Relaxed point defects in Ba3Mg2Cu2P4 (P-3m1)

Each is one defect in a periodic cell, named by the atoms that it adds and removes. Nearby atoms may have rearranged, and its site needn't be the most stable one. Unless it was free, the lattice is the bulk crystal's, which may come from another functional.

One P vacancy (Ba21Cu14Mg14P27, charge +3), relaxed in r2SCAN:
76
Lattice="8.5538 7.4078 0 -2.1385 11.1117 0 0 0 16.7567" pbc="T T T"
Mg 0.008 4.921 0.881
Mg 4.292 4.936 0.904
Mg 2.135 8.633 0.904
Mg 6.415 8.65 0.907
Mg 0.001 12.346 0.919
Mg 4.263 12.348 0.88
Mg 6.426 16.06 0.879
P 6.414 13.579 1.631
P 0.004 2.466 1.717
P 2.148 6.149 1.686
P 6.431 6.19 1.687
P -0.001 9.881 1.711
P 4.254 9.88 1.687
P 2.134 13.578 1.711
Ba -0.015 7.341 3.668
Ba 2.17 11.084 3.749
Ba 6.357 11.148 3.676
Ba 4.328 14.837 3.676
Ba 2.145 3.751 3.76
Ba 4.273 7.409 3.766
Ba 8.503 7.381 3.761
Cu -0.532 2.767 6.108
P 0.001 4.974 6.109
P 4.268 4.978 6.109
Cu 2.099 6.199 6.107
Cu 6.382 6.16 6.106
P 2.173 8.621 6.109
P 6.374 8.611 6.109
Cu -0.005 9.248 6.108
Cu 4.263 9.912 6.107
P 4.318 12.329 6.108
Cu 6.42 13.608 6.108
Cu 2.66 13.881 6.109
P 6.369 16.032 6.109
Ba 8.508 7.379 8.446
Ba 2.149 3.753 8.451
Ba 4.276 7.412 8.451
Ba 2.164 11.086 8.462
Ba 6.354 11.155 8.547
Ba 4.337 14.846 8.547
Ba -0.01 7.335 8.554
P 0.009 2.463 10.613
P -0.001 9.882 10.622
Cu 0.011 12.33 10.634
P 2.127 13.576 10.619
Cu 0.03 4.898 10.71
Cu 4.3 4.93 10.673
P 2.154 6.157 10.66
P 6.424 6.194 10.659
Cu 2.158 8.628 10.678
Cu 6.437 8.637 10.673
P 4.255 9.877 10.656
Cu 4.264 12.338 10.711
P 6.414 13.576 10.726
Cu 6.455 16.049 10.712
Ba 0.008 0.01 12.95
Ba 2.154 3.694 12.95
Ba 0.017 7.408 12.96
Ba 4.284 7.411 12.954
Ba 2.13 11.108 12.952
Ba 6.417 11.102 12.958
Ba 4.276 14.824 12.957
P 6.421 16.057 15.05
P 0.008 4.925 15.052
P 4.282 4.936 15.071
P 2.136 8.636 15.072
P 6.414 8.646 15.073
P -0.001 12.345 15.075
P 4.266 12.344 15.05
Mg 0.001 2.461 15.819
Mg 2.141 6.162 15.806
Mg 6.42 6.18 15.807
Mg 0.001 9.882 15.816
Mg 4.265 9.877 15.807
Mg 2.128 13.58 15.817
Mg 6.414 13.579 15.784

One P vacancy (Ba21Cu14Mg14P27, charge +1), loosely relaxed in r2SCAN:
76
Lattice="8.5538 7.4078 0 -2.1385 11.1117 0 0 0 16.7567" pbc="T T T"
Mg -0.006 4.942 0.898
Mg 4.281 4.959 0.925
Mg 2.129 8.644 0.93
Mg 6.411 8.641 0.892
Mg 4.264 12.342 0.928
Mg 0.01 12.352 0.895
Mg 6.425 16.041 0.925
P 2.115 6.146 1.698
P 6.446 6.198 1.693
P -0.023 9.904 1.699
P 4.303 9.871 1.694
P 6.421 13.545 1.696
P 2.11 13.609 1.7
Ba -0.001 7.402 3.832
Ba 4.268 7.4 3.834
Ba 2.115 11.109 3.836
Ba 4.272 14.818 3.837
Ba 2.159 3.723 3.896
Ba 6.397 11.12 3.901
Ba 6.417 18.488 3.898
Cu -0.024 2.48 6.099
P -0.004 4.938 6.089
P 4.279 4.935 6.093
Cu 2.112 6.203 6.107
Cu 6.383 6.182 6.105
P 2.138 8.64 6.108
P 6.415 8.64 6.092
Cu -0.01 9.876 6.108
Cu 4.238 9.884 6.106
P -0.005 12.346 6.09
P 4.275 12.348 6.087
Cu 2.123 13.587 6.103
Cu 6.396 13.611 6.105
P 6.415 16.049 6.097
Ba 0 0 8.391
Ba 2.134 3.702 8.391
Ba -0.003 7.406 8.391
Ba 4.28 7.406 8.388
Ba 2.125 11.117 8.387
Ba 6.416 11.111 8.39
Ba 4.273 14.82 8.39
Cu 4.296 4.926 10.649
P 2.136 6.178 10.65
P 6.411 6.175 10.649
Cu 6.436 8.634 10.65
P -0.002 9.877 10.647
P 4.271 9.879 10.646
Cu 4.298 12.328 10.647
P 2.136 13.581 10.645
P 6.41 13.583 10.646
P -0.004 2.472 10.651
Cu 0.012 4.925 10.652
Cu 2.157 8.633 10.651
Cu 0.017 12.329 10.651
Cu 6.437 16.036 10.65
Ba 2.159 3.712 12.897
Ba 0.002 7.414 12.91
Ba 4.276 7.406 12.91
Ba -2.131 11.101 12.896
Ba 2.139 11.118 12.911
Ba 6.405 11.122 12.897
Ba 4.274 14.818 12.912
P -0.004 4.926 15.069
P 4.277 4.947 15.063
P 2.134 8.64 15.074
P 6.429 8.649 15.067
P 4.266 12.345 15.067
P -0.013 12.355 15.072
P 6.417 16.047 15.064
Mg -0.003 2.472 15.792
Mg 2.138 6.172 15.818
Mg 6.421 6.166 15.816
Mg -0.009 9.875 15.819
Mg 4.267 9.88 15.818
Mg 2.138 13.6 15.818
Mg 6.398 13.578 15.817

One P vacancy (Ba21Cu14Mg14P27, charge +2, atomic moments summing to 0.3 μB), relaxed in r2SCAN:
76
Lattice="8.5538 7.4078 0 -2.1385 11.1117 0 0 0 16.7567" pbc="T T T"
Mg 0.01 4.922 0.897
Mg 4.29 4.935 0.92
Mg 2.135 8.634 0.918
Mg 6.416 8.649 0.92
Mg 0.001 12.346 0.928
Mg 4.261 12.347 0.895
Mg 6.425 16.062 0.897
P 6.413 13.579 1.642
P 0.004 2.466 1.718
P 2.148 6.149 1.694
P 6.432 6.19 1.697
P 0.001 9.88 1.713
P 4.254 9.882 1.694
P 2.134 13.578 1.713
Ba -0.007 7.343 3.703
Ba 6.355 11.143 3.699
Ba 4.325 14.841 3.713
Ba 2.14 3.714 3.819
Ba 4.271 7.409 3.779
Ba 8.537 7.4 3.821
Ba 2.136 11.101 3.81
Cu -0.496 2.751 6.111
P 0 4.983 6.11
P 4.282 4.976 6.109
Cu 2.113 6.173 6.107
Cu 6.39 6.165 6.106
P 2.156 8.607 6.109
P 6.368 8.611 6.109
Cu -0.007 9.323 6.111
Cu 4.262 9.9 6.107
P 4.324 12.341 6.108
Cu 6.436 13.596 6.108
Cu 2.597 13.839 6.11
P 6.384 16.027 6.109
Ba 2.146 3.709 8.391
Ba 4.273 7.412 8.435
Ba 8.544 7.401 8.388
Ba 2.129 11.108 8.402
Ba -0.003 7.34 8.518
Ba 6.353 11.15 8.522
Ba 4.333 14.846 8.508
P 0.007 2.465 10.618
P 6.426 6.194 10.648
P -0.002 9.883 10.625
P 4.252 9.88 10.65
Cu 0.012 12.331 10.638
P 2.127 13.579 10.623
Cu 0.039 4.897 10.693
Cu 4.295 4.927 10.654
P 2.153 6.156 10.652
Cu 2.157 8.634 10.659
Cu 6.445 8.631 10.657
Cu 4.258 12.336 10.696
P 6.411 13.579 10.713
Cu 6.454 16.053 10.695
Ba 0.006 0.008 12.94
Ba 2.152 3.697 12.94
Ba 0.017 7.408 12.948
Ba 4.282 7.411 12.941
Ba 2.131 11.109 12.943
Ba 6.417 11.105 12.946
Ba 4.276 14.824 12.945
P 0.006 4.929 15.055
P 4.282 4.938 15.072
P 2.137 8.636 15.071
P 6.413 8.645 15.072
P -0.002 12.346 15.073
P 4.268 12.344 15.053
P 6.419 16.056 15.054
Mg -0.001 2.463 15.823
Mg 2.141 6.164 15.816
Mg 6.418 6.18 15.817
Mg 0.001 9.881 15.823
Mg 4.266 9.877 15.815
Mg 2.129 13.582 15.823
Mg 6.413 13.58 15.793

One Ba vacancy (Ba20Cu14Mg14P28, charge -2), loosely relaxed in r2SCAN:
76
Lattice="8.5538 7.4078 0 -2.1385 11.1117 0 0 0 16.7567" pbc="T T T"
Mg 0.002 4.94 0.928
Mg 4.278 4.935 0.928
Mg 2.145 8.639 0.927
Mg 6.417 8.638 0.935
Mg 0.003 12.344 0.94
Mg 4.28 12.343 0.94
Mg 6.421 16.05 0.94
P -0.002 2.476 1.678
P 2.139 6.172 1.679
P 6.41 6.167 1.68
P 0.01 9.872 1.683
P 4.279 9.873 1.694
P 2.139 13.579 1.691
P 6.417 13.581 1.692
Ba 2.119 3.703 3.864
Ba 0.002 7.418 3.868
Ba 4.279 7.375 3.871
Ba -2.134 11.109 3.855
Ba 2.118 11.102 3.87
Ba 6.435 11.121 3.862
Ba 4.263 14.823 3.862
P 6.404 8.65 6.002
P 0.009 12.359 6.014
P 6.414 16.037 6.013
Cu -0.017 2.394 6.111
P 0.002 4.944 6.137
P 4.275 4.933 6.139
Cu 6.479 6.233 6.114
P 2.144 8.634 6.139
Cu -0.123 9.947 6.119
Cu 4.259 9.88 6.109
P 4.28 12.341 6.139
Cu 2.12 13.598 6.106
Cu 6.402 13.594 6.108
Cu 2.113 6.189 6.17
Ba 2.078 3.597 8.381
Ba 4.402 7.395 8.382
Ba -0.064 7.511 8.384
Ba 6.479 11.004 8.368
Ba 2.016 11.124 8.368
Ba 4.339 14.911 8.37
Cu 0.015 4.921 10.646
Cu 4.297 4.918 10.648
P 2.138 6.173 10.612
Cu 2.159 8.635 10.645
Cu 6.536 8.57 10.633
P 4.275 9.879 10.613
Cu -0.056 12.284 10.638
Cu 4.301 12.325 10.581
P 2.141 13.582 10.614
P 6.413 13.568 10.616
Cu 6.432 16.125 10.64
P 0.004 2.479 10.74
P 6.409 6.157 10.739
P 0.013 9.865 10.751
Ba 0.006 0.007 12.895
Ba 2.158 3.684 12.891
Ba -0.017 7.393 12.889
Ba 4.294 7.418 12.883
Ba 2.145 11.149 12.885
Ba 6.404 11.101 12.886
Ba 4.292 14.795 12.889
P 0 4.933 15.059
P 4.279 4.936 15.058
P 2.137 8.64 15.056
P 6.407 8.642 15.069
P 0.006 12.348 15.075
P 4.279 12.343 15.075
P 6.417 16.041 15.074
Mg -0.004 2.465 15.813
Mg 2.137 6.171 15.812
Mg 6.413 6.172 15.814
Mg 0 9.877 15.817
Mg 4.272 9.875 15.823
Mg 2.139 13.58 15.821
Mg 6.415 13.576 15.824

One Ba vacancy (Ba20Cu14Mg14P28, charge -1, atomic moments summing to 0.7 μB), loosely relaxed in r2SCAN:
76
Lattice="8.5538 7.4078 0 -2.1385 11.1117 0 0 0 16.7567" pbc="T T T"
Mg 0.002 4.939 0.923
Mg 4.278 4.935 0.924
Mg 2.144 8.639 0.925
Mg 6.416 8.64 0.931
Mg 0.004 12.345 0.932
Mg 4.28 12.344 0.935
Mg 6.419 16.048 0.93
P 0 2.473 1.683
P 2.138 6.171 1.677
P 6.412 6.168 1.681
P 0.006 9.874 1.68
P 4.278 9.875 1.697
P 2.139 13.579 1.696
P 6.417 13.582 1.697
Ba 6.414 18.514 3.84
Ba 2.121 3.718 3.853
Ba 0.023 7.422 3.855
Ba 4.264 7.376 3.853
Ba 2.122 11.089 3.858
Ba 6.429 11.111 3.852
Ba 4.255 14.83 3.856
P 6.397 8.656 6.008
P 0.003 12.362 6.019
P 6.409 16.047 6.019
Cu -0.011 2.364 6.115
P 4.266 4.938 6.136
P -0.003 4.951 6.135
Cu 6.489 6.23 6.114
P 2.138 8.639 6.14
Cu -0.113 9.938 6.116
Cu 4.264 9.87 6.109
P 4.275 12.349 6.139
Cu 2.126 13.59 6.109
Cu 6.415 13.585 6.109
Cu 2.123 6.179 6.163
Ba 2.079 3.609 8.382
Ba 4.392 7.392 8.383
Ba -0.048 7.516 8.384
Ba 6.475 11.002 8.369
Ba 2.017 11.113 8.369
Ba 4.335 14.915 8.371
Cu 0.001 4.933 10.646
Cu 4.289 4.927 10.647
P 2.141 6.166 10.615
Cu 2.154 8.644 10.647
Cu 6.53 8.576 10.637
P 4.28 9.873 10.614
Cu -0.07 12.287 10.638
Cu 4.292 12.335 10.588
P 2.149 13.578 10.618
P 6.418 13.563 10.618
Cu 6.43 16.154 10.637
P 0.009 2.47 10.733
P 6.415 6.151 10.732
P 0.022 9.859 10.743
Ba 2.158 3.697 12.898
Ba 0 7.412 12.902
Ba 4.281 7.408 12.895
Ba -2.125 11.104 12.912
Ba 2.13 11.122 12.897
Ba 6.413 11.094 12.892
Ba 4.294 14.82 12.896
P -0.002 4.933 15.057
P 4.279 4.934 15.057
P 2.14 8.641 15.058
P 6.408 8.642 15.068
P 0.006 12.35 15.07
P 4.279 12.343 15.069
P 6.416 16.04 15.069
Mg -0.003 2.466 15.821
Mg 2.137 6.171 15.813
Mg 6.413 6.169 15.818
Mg 0 9.876 15.817
Mg 4.272 9.876 15.83
Mg 2.14 13.581 15.829
Mg 6.414 13.575 15.83

One Mg vacancy (Ba21Cu14Mg13P28, charge -2), relaxed in r2SCAN:
76
Lattice="8.5538 7.4078 0 -2.1385 11.1117 0 0 0 16.7567" pbc="T T T"
Mg -0.023 4.925 0.942
Mg 4.334 4.921 0.941
Mg 2.093 8.609 0.94
Mg 6.404 8.699 0.943
Mg 4.28 12.378 0.943
Mg 6.443 16.036 0.941
P -0.105 2.532 1.745
P 2.162 6.141 1.684
P 6.433 6.212 1.687
P -0.006 9.765 1.741
P 4.231 9.874 1.688
P 2.247 13.641 1.743
P 6.417 13.582 1.693
Ba 0.051 0.046 3.696
Ba 2.132 3.63 3.689
Ba 2.071 11.151 3.696
Ba 0.005 7.373 3.814
Ba 4.272 7.409 3.811
Ba 6.376 11.118 3.812
Ba 4.292 14.841 3.814
Cu -0.019 2.481 6.089
P 0.007 4.924 6.113
P 4.274 4.936 6.098
Cu 2.119 6.163 6.086
Cu 6.414 6.205 6.088
P 2.138 8.644 6.097
P 6.421 8.639 6.097
Cu -0.023 9.9 6.092
Cu 4.226 9.901 6.087
P 0.002 12.349 6.112
P 4.262 12.349 6.114
Cu 2.112 13.597 6.093
Cu 6.399 13.6 6.105
P 6.428 16.062 6.112
Ba 0 0.006 8.364
Ba 2.137 3.701 8.364
Ba 0.006 7.405 8.362
Ba 4.279 7.409 8.354
Ba 2.135 11.115 8.363
Ba 6.412 11.109 8.354
Ba 4.279 14.82 8.36
P -0.011 2.477 10.63
Cu 0.005 4.931 10.65
Cu 4.301 4.926 10.645
P 2.134 6.183 10.641
P 6.405 6.173 10.639
Cu 2.163 8.625 10.645
Cu 6.432 8.638 10.645
P -0.001 9.872 10.629
P 4.283 9.877 10.635
Cu 0.018 12.328 10.645
Cu 4.309 12.328 10.649
P 2.143 13.586 10.629
P 6.412 13.583 10.658
Cu 6.437 16.029 10.65
Ba 2.142 3.72 12.925
Ba 8.548 7.404 12.927
Ba 2.158 11.107 12.929
Ba 0.005 7.431 12.97
Ba 4.284 7.412 12.953
Ba 6.441 11.104 12.974
Ba 4.268 14.806 12.968
P 0.002 12.348 14.828
P 0.01 4.921 15.076
P 4.275 4.92 15.075
P 2.124 8.653 15.074
P 6.435 8.651 15.077
P 4.258 12.349 15.077
P 6.425 16.066 15.074
Mg 2.145 6.164 15.835
Mg 6.418 6.185 15.836
Mg 4.261 9.876 15.837
Mg 6.415 13.582 15.837
Mg 0.163 2.373 15.95
Mg -0.004 10.067 15.947
Mg 1.973 13.488 15.951

One Cu vacancy (Ba21Cu13Mg14P28, charge -1), loosely relaxed in r2SCAN:
76
Lattice="8.5538 7.4078 0 -2.1385 11.1117 0 0 0 16.7567" pbc="T T T"
Mg 4.274 4.935 0.949
Mg 2.141 8.641 0.938
Mg 6.427 8.638 0.949
Mg 4.284 12.34 0.947
Mg 6.419 16.057 0.948
Mg -0.005 4.929 0.953
Mg -0.001 12.354 0.952
P 0 2.466 1.703
P 2.126 6.159 1.693
P 6.423 6.176 1.704
P -0.004 9.893 1.694
P 4.295 9.872 1.696
P 2.132 13.586 1.7
P 6.412 13.573 1.701
Ba -0.014 7.438 3.824
Ba 4.234 7.366 3.83
Ba 2.159 11.103 3.831
Ba 4.273 14.812 3.842
Ba 0.004 0.085 3.969
Ba 2.056 3.658 3.963
Ba 6.5 11.072 3.959
P 4.267 4.902 6.107
P -0.003 5.131 6.107
Cu 2.1 6.243 6.102
Cu 6.327 6.155 6.101
P 6.24 8.547 6.104
P 2.134 8.645 6.106
Cu 0.04 9.854 6.104
Cu 4.22 9.86 6.106
P 0.165 12.253 6.103
P 4.313 12.35 6.106
Cu 2.179 13.559 6.103
Cu 6.411 13.65 6.105
P 6.393 16.08 6.103
Ba 0.003 0.093 8.241
Ba 2.064 3.653 8.25
Ba 6.511 11.065 8.246
Ba -0.014 7.444 8.388
Ba 4.252 7.367 8.385
Ba 2.169 11.112 8.385
Ba 4.278 14.813 8.376
P -0.002 2.468 10.634
Cu 0.016 4.913 10.634
Cu 4.281 4.906 10.637
P 6.424 6.179 10.639
Cu 6.45 8.631 10.632
Cu 0.012 12.334 10.633
Cu 4.332 12.312 10.636
P 2.123 13.587 10.638
P 6.417 13.566 10.637
Cu 6.429 16.06 10.637
P 2.126 6.158 10.653
Cu 2.162 8.629 10.652
P -0.013 9.894 10.654
P 4.299 9.874 10.654
Ba 2.142 3.696 12.9
Ba -0.005 7.403 12.903
Ba 4.286 7.395 12.901
Ba -2.128 11.118 12.901
Ba 2.141 11.13 12.901
Ba 6.431 11.115 12.903
Ba 4.277 14.809 12.897
P -0.003 4.933 15.067
P 4.274 4.935 15.063
P 2.139 8.64 15.061
P 6.419 8.637 15.062
P -0.002 12.35 15.065
P 4.28 12.342 15.064
P 6.414 16.051 15.063
Mg -0.004 2.467 15.833
Mg 2.131 6.168 15.831
Mg 6.411 6.169 15.835
Mg -0.004 9.884 15.831
Mg 4.281 9.872 15.832
Mg 2.137 13.579 15.832
Mg 6.412 13.582 15.833

One interstitial P atom (Ba21Cu14Mg14P29, charge +1), loosely relaxed in r2SCAN:
78
Lattice="8.5538 7.4078 0 -2.1385 11.1117 0 0 0 16.7567" pbc="T T T"
Mg 0.026 4.925 0.943
Mg 4.26 4.914 0.93
Mg 2.159 8.603 0.91
Mg 6.433 8.626 0.885
Mg 0.025 12.346 0.921
Mg 4.312 12.348 0.888
Mg 6.429 16.038 0.888
P 6.388 6.153 1.645
P 4.316 9.855 1.639
P 0.016 2.453 1.682
P 2.142 6.146 1.729
P 0.016 9.866 1.68
P 2.168 13.569 1.69
P 6.443 13.59 1.681
Ba 8.454 7.36 3.652
Ba 2.247 11.055 3.667
Ba 6.402 11.121 3.735
Ba 0.036 7.437 3.846
Ba 4.265 7.41 3.823
Ba 4.328 14.846 3.769
Ba 2.139 3.6 3.892
P 1.051 1.309 6.115
Cu -0.517 2.789 6.146
P 0.005 5.045 6.135
P 4.358 5.017 6.125
Cu 2.169 6.091 6.124
Cu 6.445 6.218 6.125
P 6.226 8.722 6.134
P 2.1 8.755 6.134
Cu 4.175 9.933 6.123
Cu -0.026 10.127 6.131
P 4.467 12.437 6.124
Cu 6.495 13.62 6.124
Cu 2.603 13.819 6.121
P 6.465 16.168 6.131
P 0.969 12.374 6.159
Ba 2.15 3.603 8.369
Ba 0.034 7.439 8.416
Ba 4.265 7.398 8.437
Ba 6.39 11.134 8.535
Ba 4.332 14.851 8.495
Ba 8.458 7.357 8.609
Ba 2.289 11.056 8.617
P 0.018 2.459 10.706
Cu 0.063 4.907 10.691
Cu 4.275 4.903 10.698
P 2.145 6.136 10.663
P 6.385 6.16 10.744
Cu 2.172 8.572 10.733
P 0.02 9.866 10.708
Cu 0.045 12.321 10.708
P 2.16 13.581 10.708
P 6.451 13.585 10.717
Cu 6.473 15.999 10.744
Cu 6.416 8.626 10.756
P 4.317 9.842 10.776
Cu 4.34 12.366 10.763
Ba 2.165 3.68 12.958
Ba 0.035 7.392 12.967
Ba 4.279 7.377 12.981
Ba -2.114 11.102 12.971
Ba 2.157 11.104 12.98
Ba 6.454 11.109 12.981
Ba 4.283 14.811 12.978
P 0.026 4.926 15.088
P 4.274 4.917 15.079
P 2.149 8.621 15.078
P 6.435 8.625 15.053
P 0.018 12.336 15.077
P 4.298 12.336 15.062
P 6.434 16.038 15.059
Mg 0.016 2.457 15.828
Mg 2.148 6.153 15.848
Mg 6.411 6.152 15.806
Mg 0.016 9.869 15.82
Mg 4.293 9.861 15.8
Mg 2.156 13.567 15.826
Mg 6.441 13.57 15.82

One interstitial P atom (Ba21Cu14Mg14P29, charge +3), loosely relaxed in r2SCAN:
78
Lattice="8.5538 7.4078 0 -2.1385 11.1117 0 0 0 16.7567" pbc="T T T"
Mg 4.182 4.871 1.023
Mg -0.01 5.053 1.021
Mg 2.253 8.602 1.024
Mg 6.468 8.606 1.036
Mg -0.055 12.319 1.037
Mg 4.278 12.348 1.006
Mg 6.422 16.118 1.038
P -0.003 2.54 1.714
P 6.351 6.135 1.712
P 2.137 6.177 1.727
P 0.068 9.847 1.717
P 4.345 9.878 1.707
P 2.103 13.527 1.698
P 6.386 13.64 1.701
Ba 2.132 3.711 3.904
Ba 0.002 7.414 3.9
Ba 4.269 7.39 3.905
Ba -2.137 11.106 3.907
Ba 2.143 11.094 3.899
Ba 6.423 11.139 3.896
Ba 4.244 14.817 3.896
Cu -0.026 2.486 6.109
P -0.002 4.942 6.118
P 4.276 4.939 6.119
Cu 2.114 6.192 6.112
Cu 6.396 6.186 6.109
P 2.14 8.641 6.118
P 6.416 8.648 6.101
Cu -0.02 9.886 6.11
Cu 4.264 9.884 6.111
P 0.006 12.342 6.102
P 4.278 12.345 6.106
Cu 2.116 13.592 6.108
Cu 6.395 13.604 6.11
P 6.412 16.05 6.103
Ba 0 0.002 8.334
Ba 2.143 3.71 8.35
Ba 0.007 7.405 8.35
Ba 2.151 11.117 8.349
Ba 6.407 11.125 8.349
Ba 4.271 7.399 8.35
Ba 4.266 14.805 8.35
P -0.015 2.497 10.609
Cu 0.006 4.943 10.639
Cu 4.282 4.915 10.635
P 6.393 6.154 10.608
Cu 2.174 8.628 10.635
Cu 6.394 8.661 10.592
P 0.023 9.877 10.608
Cu 0.062 12.349 10.591
Cu 6.434 15.997 10.595
P 2.134 6.175 10.674
P 4.275 9.877 10.681
Cu 4.3 12.329 10.651
P 2.138 13.586 10.682
P 6.415 13.581 10.683
Ba 8.55 7.417 12.576
Ba 2.094 3.708 12.834
Ba 4.299 7.357 12.831
Ba 0.033 7.454 12.836
Ba 2.153 11.098 12.846
Ba 6.427 11.138 12.846
Ba 4.246 14.818 12.844
P 4.171 4.831 15.061
P -0.047 5.077 15.066
P 6.667 8.473 15.092
P 2.291 8.619 15.066
P -0.29 12.185 15.087
P 4.279 12.351 15.071
P 6.429 16.375 15.089
Mg -0.03 2.761 15.939
Mg 6.156 6.021 15.937
Mg 2.135 6.177 15.863
Mg 0.271 9.747 15.943
Mg 4.289 9.929 15.923
P -2.133 11.102 15.924
Mg 2.186 13.561 15.922
Mg 6.368 13.552 15.923

One interstitial P atom (Ba21Cu14Mg14P29, charge -1), loosely relaxed in r2SCAN:
78
Lattice="8.5538 7.4078 0 -2.1385 11.1117 0 0 0 16.7567" pbc="T T T"
Mg 0.007 4.929 0.924
Mg 4.295 4.927 0.914
Mg 2.158 8.614 0.879
Mg 6.481 8.598 0.9
Mg 4.315 12.323 0.879
Mg 6.436 16.046 0.928
Mg 0.018 12.333 0.956
P 4.364 9.81 1.577
P 2.178 13.568 1.649
P 0.019 2.463 1.679
P 2.148 6.176 1.662
P 6.443 6.163 1.682
P 0.026 9.855 1.66
P 6.43 13.566 1.673
Ba 2.387 10.981 3.592
Ba 2.128 3.779 3.795
Ba 4.293 7.376 3.823
Ba 6.421 11.099 3.827
Ba 4.31 14.821 3.775
Ba -0.012 7.455 3.85
Ba -2.059 11.172 3.945
P 0.638 12.309 5.377
Cu 2.394 13.676 5.949
P -0.029 4.936 6.09
P 4.313 4.937 6.114
Cu 2.086 6.199 6.109
Cu 6.363 6.172 6.102
P 6.275 8.647 6.089
P 2.1 8.65 6.128
Cu -0.053 9.89 6.131
Cu 4.209 9.882 6.106
P 4.369 12.361 6.112
Cu 6.427 13.595 6.101
P 6.381 16.05 6.082
Cu -0.302 2.533 6.298
P -0.723 12.234 6.937
Ba 2.019 11.167 8.29
Ba 2.119 3.755 8.381
Ba -0.049 7.442 8.359
Ba 4.189 7.397 8.386
Ba 6.348 11.1 8.436
Ba 4.259 14.788 8.385
Ba 8.201 7.234 8.659
Cu -0.073 12.316 10.605
Cu 4.215 12.313 10.646
P 2.071 13.561 10.644
P -0.079 2.457 10.718
Cu -0.037 4.91 10.661
Cu 4.215 4.884 10.699
P 2.062 6.154 10.672
Cu 2.083 8.632 10.651
Cu 6.288 8.642 10.733
P -0.068 9.84 10.698
P 4.178 9.868 10.651
P 6.361 13.546 10.672
Cu 6.419 15.929 10.722
P 6.258 6.106 10.808
Ba 2.101 3.667 12.909
Ba -0.027 7.38 12.933
Ba 4.213 7.394 12.936
Ba 2.08 11.104 12.896
Ba 6.378 11.101 12.926
Ba 4.243 14.773 12.939
Ba 6.387 18.488 12.923
P 2.118 8.625 15.04
P 6.423 8.612 15.031
P 4.264 12.316 15.044
P -0.014 4.916 15.059
P 4.26 4.919 15.058
P -0.011 12.328 15.066
P 6.403 16.024 15.06
Mg 0.002 2.454 15.816
Mg 2.125 6.149 15.81
Mg 6.407 6.147 15.81
Mg 4.287 9.837 15.774
Mg -0.013 9.865 15.819
Mg 2.127 13.559 15.818
Mg 6.409 13.566 15.813

One interstitial P atom (Ba21Cu14Mg14P29, charge -3), relaxed in r2SCAN:
78
Lattice="8.5538 7.4078 0 -2.1385 11.1117 0 0 0 16.7567" pbc="T T T"
Mg 6.474 8.618 0.926
Mg -0.031 12.308 0.906
Mg 4.278 12.347 0.91
Mg 6.386 16.117 0.917
Mg 4.24 4.912 0.959
Mg -0.011 4.969 0.958
Mg 2.17 8.636 0.955
P 2.127 6.171 1.688
P 4.312 9.882 1.664
P 2.126 13.545 1.663
P 6.386 13.615 1.662
P 0.014 2.617 1.861
P 6.254 6.101 1.858
P 0.122 9.8 1.853
Ba 8.549 7.408 3.735
Ba 2.181 3.717 3.834
Ba -0.016 7.372 3.829
Ba 4.238 7.433 3.828
Ba 2.146 11.112 3.829
Ba 6.396 11.13 3.816
Ba 4.255 14.8 3.828
Cu -0.018 2.478 6.085
P 0.011 4.937 6.145
P 4.283 4.946 6.149
Cu 2.113 6.195 6.121
Cu 6.401 6.199 6.088
P 2.134 8.642 6.148
P 6.423 8.642 6.1
Cu -0.035 9.889 6.091
Cu 4.255 9.894 6.108
P -0.003 12.34 6.106
Cu 2.12 13.593 6.118
Cu 6.4 13.597 6.115
P 6.413 16.057 6.103
P 4.277 12.347 6.15
Ba 0 0 8.378
Ba 2.135 3.693 8.377
Ba -0.009 7.42 8.385
Ba 4.285 7.415 8.378
Ba 2.126 11.106 8.379
Ba 6.424 11.102 8.371
Ba 4.278 14.83 8.379
Cu 0.012 4.925 10.642
Cu 4.294 4.929 10.638
P 2.135 6.175 10.605
P 6.417 6.181 10.65
Cu 2.159 8.628 10.648
P 4.28 9.881 10.609
Cu 4.301 12.328 10.634
P 2.131 13.576 10.606
P 6.403 13.585 10.611
P 0 2.465 10.653
Cu 6.448 8.634 10.666
P -0.009 9.879 10.656
Cu 0.013 12.322 10.668
Cu 6.432 16.044 10.671
Ba 2.158 3.723 12.928
Ba 0.022 7.392 12.939
Ba 4.262 7.405 12.925
Ba 2.176 11.087 12.927
Ba 6.432 11.152 12.927
Ba 4.232 14.807 12.923
Ba -2.132 11.114 13.022
P 6.288 8.721 14.904
P 0.162 12.421 14.898
P 6.401 15.906 14.891
P 0.026 4.908 15.096
P 4.286 4.977 15.091
P 2.103 8.64 15.091
P 4.287 12.351 15.065
Mg 0.027 2.406 15.836
Mg 2.135 6.175 15.843
Mg 6.443 6.211 15.849
Mg -0.058 9.904 15.83
Mg 4.242 9.888 15.801
Mg 2.175 13.611 15.795
Mg 6.423 13.555 15.799
P 8.553 7.409 16.752
